Relaxed crystal structures

TiMo4Ga2 (R-3m), relaxed in r2SCAN:
{"group": "R-3m", "cell": {"a": 4.405, "c": 21.018}, "sites": [["Ti", "3a", 0, 0, 0], ["Mo", "6c", 0, 0, 0.2557], ["Mo", "6c", 0, 0, 0.3794], ["Ga", "6c", 0, 0, 0.1287]]}

TiMo4Ga2 (R-3m), relaxed in r2SCAN:
{"group": "R-3m", "cell": {"a": 4.424, "c": 37.816}, "sites": [["Mo", "3a", 0, 0, 0], ["Mo", "3b", 0, 0, 0.5], ["Mo", "6c", 0, 0, 0.0692], ["Mo", "6c", 0, 0, 0.2093], ["Mo", "6c", 0, 0, 0.3563], ["Ga", "6c", 0, 0, 0.1381], ["Ga", "6c", 0, 0, 0.2827], ["Ti", "6c", 0, 0, 0.4293]]}

TiMo2Ga (Fm-3m), relaxed in r2SCAN:
{"group": "Fm-3m", "cell": {"a": 6.266}, "sites": [["Ga", "4a", 0, 0, 0], ["Ti", "4b", 0.5, 0.5, 0.5], ["Mo", "8c", 0.25, 0.25, 0.25]]}

TiMo4Ga2 (P2/m), relaxed in r2SCAN:
{"group": "P2/m", "cell": {"a": 11.071, "b": 4.963, "c": 15.663, "beta": 98.21}, "sites": [["Ga", "2i", 0, 0.2498, 0], ["Mo", "4o", 0.4323, 0.2478, 0.1441], ["Mo", "4o", 0.8565, 0.2518, 0.2886], ["Mo", "4o", 0.2862, 0.2499, 0.4284], ["Ga", "1d", 0.5, 0, 0], ["Ga", "2m", 0.9255, 0, 0.1495], ["Ga", "2m", 0.3569, 0, 0.2854], ["Ga", "2m", 0.7849, 0, 0.4298], ["Ga", "2n", 0.224, 0.5, 0.0748], ["Ga", "2n", 0.6445, 0.5, 0.2149], ["Ga", "2n", 0.0718, 0.5, 0.3571], ["Ga", "1h", 0.5, 0.5, 0.5], ["Ti", "2n", 0.1809, 0.5, 0.8908], ["Mo", "2n", 0.6085, 0.5, 0.0356], ["Ti", "2n", 0.0367, 0.5, 0.1817], ["Mo", "2n", 0.4652, 0.5, 0.322], ["Mo", "2n", 0.8926, 0.5, 0.4653], ["Mo", "2n", 0.3211, 0.5, 0.6064], ["Mo", "2n", 0.7494, 0.5, 0.7502], ["Ti", "2m", 0.2549, 0, 0.0003], ["Mo", "2m", 0.6799, 0, 0.1436], ["Mo", "2m", 0.107, 0, 0.2856], ["Mo", "2m", 0.5347, 0, 0.4287], ["Mo", "2m", 0.9641, 0, 0.5712], ["Mo", "2m", 0.3924, 0, 0.7134], ["Ti", "2m", 0.8189, 0, 0.8549]]}

TiMo4Ga2 (Pmmm), relaxed in r2SCAN:
{"group": "Pmmm", "cell": {"a": 4.979, "b": 42.802, "c": 4.974}, "sites": [["Mo", "2q", 0, 0, 0.2457], ["Mo", "4u", 0, 0.1142, 0.2501], ["Mo", "4u", 0, 0.2292, 0.2445], ["Mo", "4v", 0.5, 0.328, 0.2448], ["Mo", "4v", 0.5, 0.443, 0.2494], ["Ga", "1d", 0.5, 0, 0.5], ["Ga", "2p", 0.5, 0.1148, 0.5], ["Ga", "2p", 0.5, 0.2258, 0.5], ["Ga", "2n", 0, 0.3314, 0.5], ["Ga", "2n", 0, 0.4425, 0.5], ["Ga", "4z", 0.2501, 0.2786, 0.5], ["Ga", "2m", 0, 0.0572, 0], ["Ga", "2m", 0, 0.1714, 0], ["Ga", "2o", 0.5, 0.3858, 0], ["Ga", "1f", 0.5, 0.5, 0], ["Mo", "4z", 0.2496, 0.0577, 0.5], ["Mo", "4z", 0.2486, 0.1715, 0.5], ["Mo", "4z", 0.2507, 0.3856, 0.5], ["Mo", "2l", 0.2511, 0.5, 0.5], ["Ti", "2o", 0.5, 0.0302, 0], ["Mo", "2o", 0.5, 0.0858, 0], ["Ti", "2o", 0.5, 0.1438, 0], ["Mo", "2o", 0.5, 0.2022, 0], ["Ti", "2o", 0.5, 0.2621, 0], ["Ti", "2m", 0, 0.295, 0], ["Mo", "2m", 0, 0.3551, 0], ["Ti", "2m", 0, 0.4128, 0], ["Mo", "2m", 0, 0.4718, 0]]}

TiMo4Ga2 (P-1), relaxed in r2SCAN:
{"group": "P-1", "cell": {"a": 11.06, "b": 11.076, "c": 11.065, "alpha": 113.66, "beta": 113.4, "gamma": 113.55}, "sites": [["Ga", "1a", 0, 0, 0], ["Ga", "2i", 0.5768, 0.2906, 0.1481], ["Ga", "2i", 0.1459, 0.5733, 0.288], ["Ga", "2i", 0.7119, 0.8573, 0.4323], ["Ga", "1h", 0.5, 0.5, 0.5], ["Ga", "2i", 0.066, 0.7798, 0.6391], ["Ga", "2i", 0.6412, 0.0718, 0.7857], ["Ga", "2i", 0.2099, 0.3576, 0.9273], ["Mo", "2i", 0.1428, 0.5726, 0.5369], ["Mo", "2i", 0.4304, 0.7157, 0.609], ["Mo", "2i", 0.7119, 0.8548, 0.6787], ["Ti", "2i", -0.0105, -0.0054, 0.7458], ["Ga", "2i", 0.2887, 0.1465, 0.8279], ["Ti", "2i", 0.5802, 0.2921, 0.8961], ["Mo", "2i", 0.8611, 0.4299, 0.9664], ["Mo", "2i", 0.5361, 0.143, 0.5728], ["Mo", "2i", 0.6092, 0.4319, 0.7175], ["Mo", "2i", 0.6813, 0.7156, 0.8611], ["Ti", "2i", 0.7462, -0.0015, -0.0051], ["Mo", "2i", 0.8253, 0.2885, 0.1456], ["Mo", "2i", 0.8935, 0.568, 0.2841], ["Mo", "2i", 0.956, 0.8544, 0.4245], ["Mo", "2i", 0.576, 0.5437, 0.1466], ["Mo", "2i", 0.7135, 0.6065, 0.4299], ["Mo", "2i", 0.8553, 0.6774, 0.7127], ["Mo", "2i", 0.0006, 0.7497, 0.0023], ["Mo", "2i", 0.1473, 0.8248, 0.2892], ["Ti", "2i", 0.2819, 0.8894, 0.5699], ["Mo", "2i", 0.4269, 0.9606, 0.8571]]}

TiMo4Ga2 (P2/m), no spin, relaxed in r2SCAN:
{"group": "P2/m", "cell": {"a": 11.082, "b": 4.961, "c": 15.643, "beta": 98.44}, "sites": [["Ga", "2i", 0, 0.2501, 0], ["Mo", "4o", 0.4318, 0.2495, 0.1421], ["Mo", "4o", 0.8593, 0.2485, 0.2876], ["Mo", "4o", 0.2849, 0.2512, 0.4299], ["Ga", "1d", 0.5, 0, 0], ["Ga", "2m", 0.927, 0, 0.1485], ["Ga", "2m", 0.3554, 0, 0.2852], ["Ga", "2m", 0.7833, 0, 0.4275], ["Ga", "2n", 0.2236, 0.5, 0.0736], ["Ga", "2n", 0.6444, 0.5, 0.2161], ["Ga", "2n", 0.0745, 0.5, 0.3559], ["Ga", "1h", 0.5, 0.5, 0.5], ["Mo", "2n", 0.1782, 0.5, 0.8908], ["Mo", "2n", 0.6047, 0.5, 0.0355], ["Mo", "2n", 0.0351, 0.5, 0.1753], ["Mo", "2n", 0.4628, 0.5, 0.3215], ["Mo", "2n", 0.8962, 0.5, 0.4635], ["Ti", "2n", 0.3262, 0.5, 0.6054], ["Ti", "2n", 0.7464, 0.5, 0.7508], ["Mo", "2m", 0.2516, 0, -0.0013], ["Mo", "2m", 0.6801, 0, 0.1446], ["Ti", "2m", 0.106, 0, 0.2848], ["Mo", "2m", 0.5315, 0, 0.4295], ["Mo", "2m", 0.9644, 0, 0.5702], ["Ti", "2m", 0.3962, 0, 0.7177], ["Mo", "2m", 0.8224, 0, 0.8601]]}

TiMo4Ga2 (Pmmm), relaxed in r2SCAN:
{"group": "Pmmm", "cell": {"a": 4.967, "b": 43.37, "c": 4.929}, "sites": [["Ti", "2s", 0.5, 0, 0.2333], ["Ti", "4u", 0, 0.1009, 0.2418], ["Mo", "4u", 0, 0.2154, 0.2499], ["Mo", "4u", 0, 0.3294, 0.2501], ["Mo", "4u", 0, 0.4431, 0.2503], ["Ga", "1c", 0, 0, 0.5], ["Ga", "4z", 0.2519, 0.051, 0.5], ["Ga", "2p", 0.5, 0.1048, 0.5], ["Ga", "2p", 0.5, 0.2158, 0.5], ["Ga", "2p", 0.5, 0.3293, 0.5], ["Ga", "2p", 0.5, 0.4431, 0.5], ["Ga", "2m", 0, 0.158, 0], ["Ga", "2m", 0, 0.2724, 0], ["Ga", "2m", 0, 0.3863, 0], ["Ga", "1e", 0, 0.5, 0], ["Ti", "2m", 0, 0.034, 0], ["Ti", "2o", 0.5, 0.0674, 0], ["Mo", "4z", 0.2476, 0.1593, 0.5], ["Mo", "4z", 0.25, 0.2725, 0.5], ["Mo", "4z", 0.25, 0.3862, 0.5], ["Mo", "2l", 0.2501, 0.5, 0.5], ["Mo", "2o", 0.5, 0.1297, 0], ["Mo", "2o", 0.5, 0.1869, 0], ["Mo", "2o", 0.5, 0.244, 0], ["Mo", "2o", 0.5, 0.3008, 0], ["Mo", "2o", 0.5, 0.3579, 0], ["Mo", "2o", 0.5, 0.4146, 0], ["Mo", "2o", 0.5, 0.4716, 0]]}

TiMo4Ga2 (Pmm2), relaxed in r2SCAN:
{"group": "Pmm2", "cell": {"a": 4.968, "b": 43.285, "c": 4.931}, "sites": [["Mo", "1a", 0, 0, 0.25], ["Mo", "1a", 0, 0, 0.7501], ["Mo", "2g", 0, 0.1141, 0.2499], ["Mo", "2g", 0, 0.1142, 0.75], ["Ti", "2g", 0, 0.2288, 0.24], ["Ti", "2g", 0, 0.2288, 0.7581], ["Ti", "2h", 0.5, 0.3289, 0.241], ["Mo", "2h", 0.5, 0.3278, 0.758], ["Mo", "2h", 0.5, 0.443, 0.2499], ["Mo", "2h", 0.5, 0.443, 0.7499], ["Ga", "1c", 0.5, 0, 0.5], ["Ga", "2h", 0.5, 0.1138, 0.5001], ["Ga", "2h", 0.5, 0.2251, 0.4985], ["Ga", "2g", 0, 0.332, 0.493], ["Ga", "2g", 0, 0.4432, 0.4993], ["Ga", "4i", 0.2506, 0.2788, 0.4962], ["Ga", "2g", 0, 0.0571, 0], ["Ga", "2g", 0, 0.1716, -0.0001], ["Ga", "2h", 0.5, 0.3856, -0.0008], ["Ga", "1d", 0.5, 0.5, 0.0001], ["Mo", "4i", 0.2497, 0.0569, 0.5], ["Mo", "4i", 0.2477, 0.1704, 0.5], ["Mo", "4i", 0.2514, 0.3866, 0.4992], ["Mo", "2f", 0.2502, 0.5, 0.4999], ["Mo", "2h", 0.5, 0.0286, -0.0001], ["Mo", "2h", 0.5, 0.0855, 0], ["Mo", "2h", 0.5, 0.1427, 0.0002], ["Mo", "2h", 0.5, 0.1999, -0.0013], ["Ti", "2h", 0.5, 0.2623, -0.0036], ["Ti", "2g", 0, 0.295, -0.0103], ["Mo", "2g", 0, 0.3568, -0.0066], ["Mo", "2g", 0, 0.4139, -0.0004], ["Mo", "2g", 0, 0.4716, -0.0007]]}

TiMo4Ga2 (Pmm2), relaxed in r2SCAN:
{"group": "Pmm2", "cell": {"a": 4.969, "b": 4.935, "c": 43.266}, "sites": [["Mo", "2g", 0, 0.25, 0], ["Mo", "2g", 0, 0.2498, 0.1142], ["Mo", "2g", 0, 0.25, 0.8858], ["Ti", "2g", 0, 0.242, 0.2289], ["Ti", "2g", 0, 0.24, 0.7712], ["Ti", "2h", 0.5, 0.242, 0.3291], ["Mo", "2h", 0.5, 0.2465, 0.6719], ["Mo", "2h", 0.5, 0.25, 0.4438], ["Mo", "2h", 0.5, 0.2494, 0.5578], ["Ga", "1d", 0.5, 0.5, 0], ["Ga", "1d", 0.5, 0.5, 0.1137], ["Ga", "1d", 0.5, 0.5, 0.8862], ["Ga", "1d", 0.5, 0.5, 0.2252], ["Ga", "1d", 0.5, 0.5, 0.7749], ["Ga", "1b", 0, 0.5, 0.3328], ["Ga", "1b", 0, 0.5, 0.6686], ["Ga", "1b", 0, 0.5, 0.4443], ["Ga", "1b", 0, 0.5, 0.5578], ["Ga", "2f", 0.25, 0.5, 0.279], ["Ga", "2f", 0.2508, 0.5, 0.7213], ["Ga", "1a", 0, 0, 0.0571], ["Ga", "1a", 0, 0, 0.9429], ["Ga", "1a", 0, 0, 0.1717], ["Ga", "1a", 0, 0, 0.8284], ["Ga", "1c", 0.5, 0, 0.3863], ["Ga", "1c", 0.5, 0, 0.6148], ["Ga", "1c", 0.5, 0, 0.5008], ["Mo", "2f", 0.2496, 0.5, 0.0569], ["Mo", "2f", 0.2498, 0.5, 0.9431], ["Mo", "2f", 0.2475, 0.5, 0.1704], ["Mo", "2f", 0.2479, 0.5, 0.8295], ["Mo", "2f", 0.2525, 0.5, 0.3876], ["Mo", "2f", 0.2521, 0.5, 0.6144], ["Mo", "2f", 0.2503, 0.5, 0.501], ["Mo", "1c", 0.5, 0, 0.0286], ["Mo", "1c", 0.5, 0, 0.9714], ["Mo", "1c", 0.5, 0, 0.0855], ["Mo", "1c", 0.5, 0, 0.9145], ["Mo", "1c", 0.5, 0, 0.1428], ["Mo", "1c", 0.5, 0, 0.8573], ["Mo", "1c", 0.5, 0, 0.2], ["Mo", "1c", 0.5, 0, 0.7999], ["Ti", "1c", 0.5, 0, 0.2625], ["Ti", "1c", 0.5, 0, 0.7379], ["Ti", "1a", 0, 0, 0.2954], ["Ti", "1a", 0, 0, 0.7049], ["Mo", "1a", 0, 0, 0.3581], ["Mo", "1a", 0, 0, 0.6446], ["Mo", "1a", 0, 0, 0.4152], ["Mo", "1a", 0, 0, 0.5873], ["Mo", "1a", 0, 0, 0.4726], ["Mo", "1a", 0, 0, 0.5294]]}

TiMo4Ga2 (Pm), relaxed in r2SCAN:
{"group": "Pm", "cell": {"a": 4.96, "b": 43.348, "c": 4.93, "beta": 90}, "sites": [["Ti", "1a", 0.5, 0, 0.233], ["Mo", "1a", 0.5, 0, 0.772], ["Ti", "2c", 0, 0.1007, 0.2439], ["Mo", "2c", 0.0001, 0.0986, 0.7632], ["Mo", "2c", 0, 0.2145, 0.2528], ["Mo", "2c", 0, 0.2145, 0.7532], ["Mo", "2c", -0.0001, 0.3285, 0.2562], ["Ti", "2c", 0, 0.3286, 0.7552], ["Mo", "2c", -0.0003, 0.4426, 0.2521], ["Mo", "2c", -0.0003, 0.4426, 0.7525], ["Ga", "1a", 0, 0, 0.4981], ["Ga", "2c", 0.2523, 0.0506, 0.4941], ["Ga", "2c", 0.7477, 0.0506, 0.4941], ["Ga", "2c", 0.5, 0.1037, 0.4964], ["Ga", "2c", 0.5, 0.2146, 0.5028], ["Ga", "2c", 0.4998, 0.3287, 0.5097], ["Ga", "2c", 0.4992, 0.4433, 0.5029], ["Ga", "2c", 0, 0.1572, 0.0003], ["Ga", "2c", 0, 0.2719, 0.0012], ["Ga", "2c", 0.0006, 0.3853, 0.0016], ["Ga", "1b", 0.007, 0.5, 0.0021], ["Ti", "2c", 0, 0.0337, 0.9916], ["Ti", "2c", 0.5, 0.0666, 0.9895], ["Mo", "2c", 0.2482, 0.1581, 0.5011], ["Mo", "2c", 0.7518, 0.1581, 0.5011], ["Mo", "2c", 0.2502, 0.2713, 0.5021], ["Mo", "2c", 0.75, 0.2713, 0.5021], ["Mo", "2c", 0.25, 0.3861, 0.502], ["Mo", "2c", 0.75, 0.386, 0.5021], ["Ti", "1b", 0.2522, 0.5, 0.5022], ["Mo", "1b", 0.7538, 0.5, 0.5022], ["Mo", "2c", 0.5, 0.1281, 0.9968], ["Mo", "2c", 0.5, 0.1854, 0.0033], ["Mo", "2c", 0.5001, 0.2427, 0.0021], ["Mo", "2c", 0.5001, 0.2996, 0.0095], ["Mo", "2c", 0.5004, 0.3574, 0.0096], ["Mo", "2c", 0.4999, 0.4142, 0.0023], ["Mo", "2c", 0.507, 0.4712, 0.0026]]}

Mo5Ga2 (P2/m), no spin, relaxed in r2SCAN:
{"group": "P2/m", "cell": {"a": 11.059, "b": 4.929, "c": 15.646, "beta": 98.12}, "sites": [["Ga", "2i", 0, 0.25, 0], ["Mo", "4o", 0.431, 0.2495, 0.1436], ["Mo", "4o", 0.857, 0.2505, 0.2873], ["Mo", "4o", 0.2858, 0.2499, 0.4283], ["Ga", "1d", 0.5, 0, 0], ["Ga", "2m", 0.9262, 0, 0.1481], ["Ga", "2m", 0.3568, 0, 0.2856], ["Ga", "2m", 0.7853, 0, 0.4294], ["Ga", "2n", 0.2223, 0.5, 0.0741], ["Ga", "2n", 0.6445, 0.5, 0.2142], ["Ga", "2n", 0.0721, 0.5, 0.3568], ["Ga", "1h", 0.5, 0.5, 0.5], ["Mo", "2n", 0.1776, 0.5, 0.8936], ["Mo", "2n", 0.6067, 0.5, 0.0352], ["Mo", "2n", 0.0363, 0.5, 0.1779], ["Mo", "2n", 0.4649, 0.5, 0.3215], ["Mo", "2n", 0.8933, 0.5, 0.4644], ["Mo", "2n", 0.3213, 0.5, 0.6069], ["Mo", "2n", 0.7487, 0.5, 0.7502], ["Mo", "2m", 0.2488, 0, -0.0005], ["Mo", "2m", 0.6789, 0, 0.1434], ["Mo", "2m", 0.1068, 0, 0.2861], ["Mo", "2m", 0.5357, 0, 0.4286], ["Mo", "2m", 0.9641, 0, 0.5715], ["Mo", "2m", 0.3926, 0, 0.7141], ["Mo", "2m", 0.8221, 0, 0.8574]]}

Mo5Ga2 (Pmmm), no spin, relaxed in r2SCAN:
{"group": "Pmmm", "cell": {"a": 4.937, "b": 4.945, "c": 43.044}, "sites": [["Mo", "2i", 0.2499, 0, 0], ["Mo", "2n", 0, 0.2504, 0.5], ["Mo", "2s", 0.5, 0, 0.2962], ["Mo", "2s", 0.5, 0, 0.3552], ["Mo", "2s", 0.5, 0, 0.4136], ["Mo", "2s", 0.5, 0, 0.4712], ["Mo", "2t", 0.5, 0.5, 0.0286], ["Mo", "2t", 0.5, 0.5, 0.0862], ["Mo", "2t", 0.5, 0.5, 0.1438], ["Mo", "2t", 0.5, 0.5, 0.2022], ["Mo", "2t", 0.5, 0.5, 0.2612], ["Mo", "4u", 0, 0.249, 0.1714], ["Mo", "4u", 0, 0.2499, 0.0573], ["Mo", "4u", 0, 0.2509, 0.386], ["Mo", "4w", 0.2507, 0, 0.1147], ["Mo", "4w", 0.2506, 0, 0.2296], ["Mo", "4x", 0.2504, 0.5, 0.3277], ["Mo", "4x", 0.2507, 0.5, 0.4426], ["Ga", "1e", 0, 0.5, 0], ["Ga", "1h", 0.5, 0.5, 0.5], ["Ga", "2q", 0, 0, 0.3314], ["Ga", "2q", 0, 0, 0.4429], ["Ga", "2r", 0, 0.5, 0.1144], ["Ga", "2r", 0, 0.5, 0.226], ["Ga", "2s", 0.5, 0, 0.0574], ["Ga", "2s", 0.5, 0, 0.1723], ["Ga", "2t", 0.5, 0.5, 0.385], ["Ga", "4u", 0, 0.25, 0.2787]]}

TiMo4Ga2 (P2/c), relaxed in r2SCAN:
{"group": "P2/c", "cell": {"a": 12.16, "b": 7.035, "c": 5.061, "beta": 95.25}, "sites": [["Ti", "4g", 0.1329, 0.1533, 0.4327], ["Mo", "2e", 0, 0.4723, 0.25], ["Mo", "2f", 0.5, 0.0002, 0.25], ["Mo", "4g", 0.2169, 0.4971, 0.1793], ["Mo", "4g", 0.2882, 0.118, 0.9542], ["Mo", "4g", 0.4273, 0.3737, 0.9827], ["Ga", "4g", 0.0842, 0.2135, 0.9324], ["Ga", "4g", 0.3566, 0.2493, 0.4686]]}
